Relaxed crystal structures

Ti5C3N (R3m), relaxed in r2SCAN:
{"group": "R3m", "cell": {"a": 3.06, "c": 36.679}, "sites": [["Ti", "3a", 0, 0, 0], ["Ti", "3a", 0, 0, 0.3984], ["Ti", "3a", 0, 0, 0.7977], ["Ti", "3a", 0, 0, 0.1975], ["Ti", "3a", 0, 0, 0.5971], ["N", "3a", 0, 0, 0.6956], ["C", "3a", 0, 0, 0.0969], ["C", "3a", 0, 0, 0.4987], ["C", "3a", 0, 0, 0.9013]]}

Ti5CN3 (R3m), relaxed in r2SCAN:
{"group": "R3m", "cell": {"a": 3.021, "c": 36.382}, "sites": [["Ti", "3a", 0, 0, 0], ["Ti", "3a", 0, 0, 0.3969], ["Ti", "3a", 0, 0, 0.7984], ["Ti", "3a", 0, 0, 0.1983], ["Ti", "3a", 0, 0, 0.5969], ["N", "3a", 0, 0, 0.6973], ["N", "3a", 0, 0, 0.0981], ["N", "3a", 0, 0, 0.4968], ["C", "3a", 0, 0, 0.8997]]}

Ti5CN3 (R-3m), relaxed in r2SCAN:
{"group": "R-3m", "cell": {"a": 6.007, "c": 36.643}, "sites": [["Ti", "6c", 0, 0, 0.101], ["Ti", "18h", 0.501, 0.499, 0.1011], ["Ti", "6c", 0, 0, 0.3003], ["Ti", "18h", 0.5045, 0.4955, 0.3004], ["Ti", "3b", 0, 0, 0.5], ["Ti", "9d", 0.5, 0, 0.5], ["C", "3a", 0, 0, 0], ["C", "9e", 0.5, 0, 0], ["N", "18h", 0.5004, 0.4996, 0.1998], ["N", "18h", 0.4999, 0.5001, 0.4013]]}

Ti5CN3 (R3m), relaxed in r2SCAN:
{"group": "R3m", "cell": {"a": 6.021, "c": 36.7}, "sites": [["Ti", "3a", 0, 0, 0.7025], ["Ti", "9b", 0.4959, 0.5041, 0.7004], ["Ti", "3a", 0, 0, 0.0998], ["Ti", "9b", 0.4943, 0.5057, 0.0984], ["Ti", "3a", 0, 0, 0.4984], ["Ti", "9b", 0.505, 0.495, 0.5002], ["Ti", "3a", 0, 0, 0.8999], ["Ti", "9b", 0.5016, 0.4984, 0.8993], ["Ti", "3a", 0, 0, 0.296], ["Ti", "9b", 0.5048, 0.4952, 0.297], ["C", "3a", 0, 0, -0.0013], ["C", "9b", 0.4986, 0.5014, 0.3991], ["N", "3a", 0, 0, 0.3991], ["N", "9b", 0.5012, 0.4988, 0.8004], ["N", "3a", 0, 0, 0.199], ["N", "9b", 0.5003, 0.4997, 0.1988], ["N", "3a", 0, 0, 0.5996], ["N", "9b", 0.5007, 0.4993, 0.5991]]}

Ti5ON3 (R3m), relaxed in r2SCAN:
{"group": "R3m", "cell": {"a": 5.959, "c": 36.667}, "sites": [["Ti", "3a", 0, 0, 0.7025], ["Ti", "9b", 0.5058, 0.4942, 0.7013], ["Ti", "3a", 0, 0, 0.1073], ["Ti", "9b", 0.4927, 0.5073, 0.1028], ["Ti", "3a", 0, 0, 0.502], ["Ti", "9b", 0.5045, 0.4955, 0.5043], ["Ti", "3a", 0, 0, 0.9048], ["Ti", "9b", 0.5021, 0.4979, 0.9039], ["Ti", "3a", 0, 0, 0.301], ["Ti", "9b", 0.5, 0.5, 0.3027], ["O", "3a", 0, 0, 0.0037], ["O", "9b", 0.5054, 0.4946, 0.4036], ["N", "3a", 0, 0, 0.4026], ["N", "9b", 0.5002, 0.4998, 0.8031], ["N", "3a", 0, 0, 0.2034], ["N", "9b", 0.5006, 0.4994, 0.2033], ["N", "3a", 0, 0, 0.6039], ["N", "9b", 0.499, 0.501, 0.6036]]}

Ti5ON3 (R-3m), relaxed in r2SCAN:
{"group": "R-3m", "cell": {"a": 5.966, "c": 36.659}, "sites": [["Ti", "6c", 0, 0, 0.1003], ["Ti", "18h", 0.4992, 0.5008, 0.1001], ["Ti", "6c", 0, 0, 0.2953], ["Ti", "18h", 0.4961, 0.5039, 0.2973], ["Ti", "3b", 0, 0, 0.5], ["Ti", "9d", 0.5, 0, 0.5], ["O", "3a", 0, 0, 0], ["O", "9e", 0.5, 0, 0], ["N", "18h", 0.4994, 0.5006, 0.1995], ["N", "18h", 0.501, 0.499, 0.4001]]}

Ti5CN3 (R3), relaxed in r2SCAN:
{"group": "R3", "cell": {"a": 7.963, "c": 36.669}, "sites": [["Ti", "3a", 0, 0, 0.7], ["Ti", "9b", 0.1543, 0.4285, 0.702], ["Ti", "9b", 0.8607, 0.5763, 0.7017], ["Ti", "3a", 0, 0, 0.1006], ["Ti", "9b", 0.1502, 0.4348, 0.0998], ["Ti", "9b", 0.8599, 0.5612, 0.1005], ["Ti", "3a", 0, 0, 0.5005], ["Ti", "9b", 0.1521, 0.4299, 0.5021], ["Ti", "9b", 0.8615, 0.5775, 0.5017], ["Ti", "3a", 0, 0, 0.8998], ["Ti", "9b", 0.1359, 0.419, 0.9026], ["Ti", "9b", 0.8602, 0.571, 0.9004], ["Ti", "3a", 0, 0, 0.2969], ["Ti", "9b", 0.1501, 0.4337, 0.3], ["Ti", "9b", 0.8616, 0.5632, 0.2997], ["C", "3a", 0, 0, 0.4], ["C", "9b", 0.1421, 0.4278, 0.4008], ["C", "9b", 0.8569, 0.5707, 0.4013], ["N", "3a", 0, 0, 0.0001], ["N", "9b", 0.8595, 0.5732, 0], ["N", "3a", 0, 0, 0.8018], ["N", "9b", 0.8583, 0.572, 0.8021], ["N", "9b", 0.1417, 0.4259, 0.2006], ["N", "9b", 0.8592, 0.5757, 0.2006], ["N", "3a", 0, 0, 0.6012], ["N", "9b", 0.1427, 0.4286, 0.6009], ["N", "9b", 0.8562, 0.57, 0.6008]]}

Ti5CN3 (R3), relaxed in PBEsol:
{"group": "R3", "cell": {"a": 7.908, "c": 36.416}, "sites": [["Ti", "3a", 0, 0, 0.7], ["Ti", "9b", 0.1539, 0.4286, 0.7021], ["Ti", "9b", 0.8612, 0.5767, 0.7018], ["Ti", "3a", 0, 0, 0.1009], ["Ti", "9b", 0.1502, 0.4351, 0.1002], ["Ti", "9b", 0.8596, 0.5614, 0.1008], ["Ti", "3a", 0, 0, 0.5007], ["Ti", "9b", 0.1531, 0.4301, 0.5023], ["Ti", "9b", 0.8619, 0.5785, 0.5019], ["Ti", "3a", 0, 0, 0.9001], ["Ti", "9b", 0.1353, 0.4183, 0.903], ["Ti", "9b", 0.8599, 0.5708, 0.9006], ["Ti", "3a", 0, 0, 0.2972], ["Ti", "9b", 0.1503, 0.4344, 0.3], ["Ti", "9b", 0.8617, 0.5626, 0.2998], ["C", "3a", 0, 0, 0.4001], ["C", "9b", 0.1422, 0.4277, 0.401], ["C", "9b", 0.8567, 0.5705, 0.4015], ["N", "3a", 0, 0, 0.0004], ["N", "9b", 0.8598, 0.5733, 0.0003], ["N", "3a", 0, 0, 0.8019], ["N", "9b", 0.8589, 0.5722, 0.8022], ["N", "9b", 0.1412, 0.425, 0.2008], ["N", "9b", 0.8593, 0.5767, 0.2007], ["N", "3a", 0, 0, 0.6013], ["N", "9b", 0.1423, 0.4285, 0.6011], ["N", "9b", 0.8558, 0.5695, 0.6011]]}

Ti5CN3 (P1), relaxed in r2SCAN:
{"group": "P1", "cell": {"a": 7.948, "b": 7.953, "c": 13.075, "alpha": 72.31, "beta": 89.99, "gamma": 60.05}, "sites": [["Ti", "1a", 0, 0, 0], ["Ti", "1a", 0.0074, 0.514, 0.7956], ["Ti", "1a", 0.0578, 0.0212, 0.5922], ["Ti", "1a", 0.0805, 0.536, 0.3987], ["Ti", "1a", 0.1002, 0.0629, 0.1947], ["Ti", "1a", 0.1269, 0.5831, 0], ["Ti", "1a", 0.176, 0.0795, 0.8036], ["Ti", "1a", 0.1913, 0.6009, 0.5991], ["Ti", "1a", 0.2167, 0.1203, 0.3988], ["Ti", "1a", 0.2461, 0.6301, 0.1946], ["Ti", "1a", 0.2815, 0.1333, 0.003], ["Ti", "1a", 0.2999, 0.6677, 0.7924], ["Ti", "1a", 0.3331, 0.1728, 0.5974], ["Ti", "1a", 0.3655, 0.6811, 0.4073], ["Ti", "1a", 0.3913, 0.2155, 0.1942], ["Ti", "1a", 0.4134, 0.7187, 0.0012], ["Ti", "1a", 0.4471, 0.2335, 0.7919], ["Ti", "1a", 0.4837, 0.7362, 0.602], ["Ti", "1a", 0.5054, 0.2505, 0.3981], ["Ti", "1a", 0.5371, 0.7741, 0.1952], ["Ti", "1a", 0.5685, 0.2803, 0.0034], ["Ti", "1a", 0.592, 0.8133, 0.7947], ["Ti", "1a", 0.6127, 0.3165, 0.5952], ["Ti", "1a", 0.6598, 0.8257, 0.4004], ["Ti", "1a", 0.6886, 0.3351, 0.1936], ["Ti", "1a", 0.704, 0.8482, 0.0003], ["Ti", "1a", 0.7292, 0.3759, 0.7993], ["Ti", "1a", 0.764, 0.8873, 0.5984], ["Ti", "1a", 0.7997, 0.3985, 0.4007], ["Ti", "1a", 0.8066, 0.9175, 0.1949], ["Ti", "1a", 0.8613, 0.4248, 0], ["Ti", "1a", 0.8873, 0.9268, 0.7975], ["Ti", "1a", 0.9066, 0.465, 0.5944], ["Ti", "1a", 0.9245, 0.9825, 0.4002], ["Ti", "1a", 0.9656, 0.4834, 0.1997], ["C", "1a", 0.0641, 0.286, 0.4968], ["C", "1a", 0.1222, 0.312, 0.0987], ["C", "1a", 0.4068, 0.4583, 0.0971], ["C", "1a", 0.6909, 0.6012, 0.0987], ["C", "1a", 0.7486, 0.6253, 0.6997], ["C", "1a", 0.8637, 0.6879, 0.8968], ["C", "1a", 0.9207, 0.7152, 0.4968], ["N", "1a", 0.0047, 0.2554, 0.8963], ["N", "1a", 0.0375, 0.7711, 0.6991], ["N", "1a", 0.1476, 0.8331, 0.8953], ["N", "1a", 0.1805, 0.3403, 0.6995], ["N", "1a", 0.2076, 0.8572, 0.4958], ["N", "1a", 0.2374, 0.3723, 0.2982], ["N", "1a", 0.2631, 0.8864, 0.0987], ["N", "1a", 0.3178, 0.9163, 0.6983], ["N", "1a", 0.3524, 0.4298, 0.4973], ["N", "1a", 0.4337, 0.977, 0.8968], ["N", "1a", 0.4652, 0.4848, 0.6994], ["N", "1a", 0.4917, 0.0007, 0.4965], ["N", "1a", 0.5502, 0.0279, 0.0978], ["N", "1a", 0.6069, 0.0596, 0.6989], ["N", "1a", 0.6319, 0.5725, 0.4964], ["N", "1a", 0.664, 0.0846, 0.2982], ["N", "1a", 0.7763, 0.1463, 0.4975], ["N", "1a", 0.8028, 0.6592, 0.2984], ["N", "1a", 0.8368, 0.1691, 0.0983], ["N", "1a", 0.952, 0.2251, 0.2987], ["N", "1a", 0.9783, 0.7453, 0.0987]]}
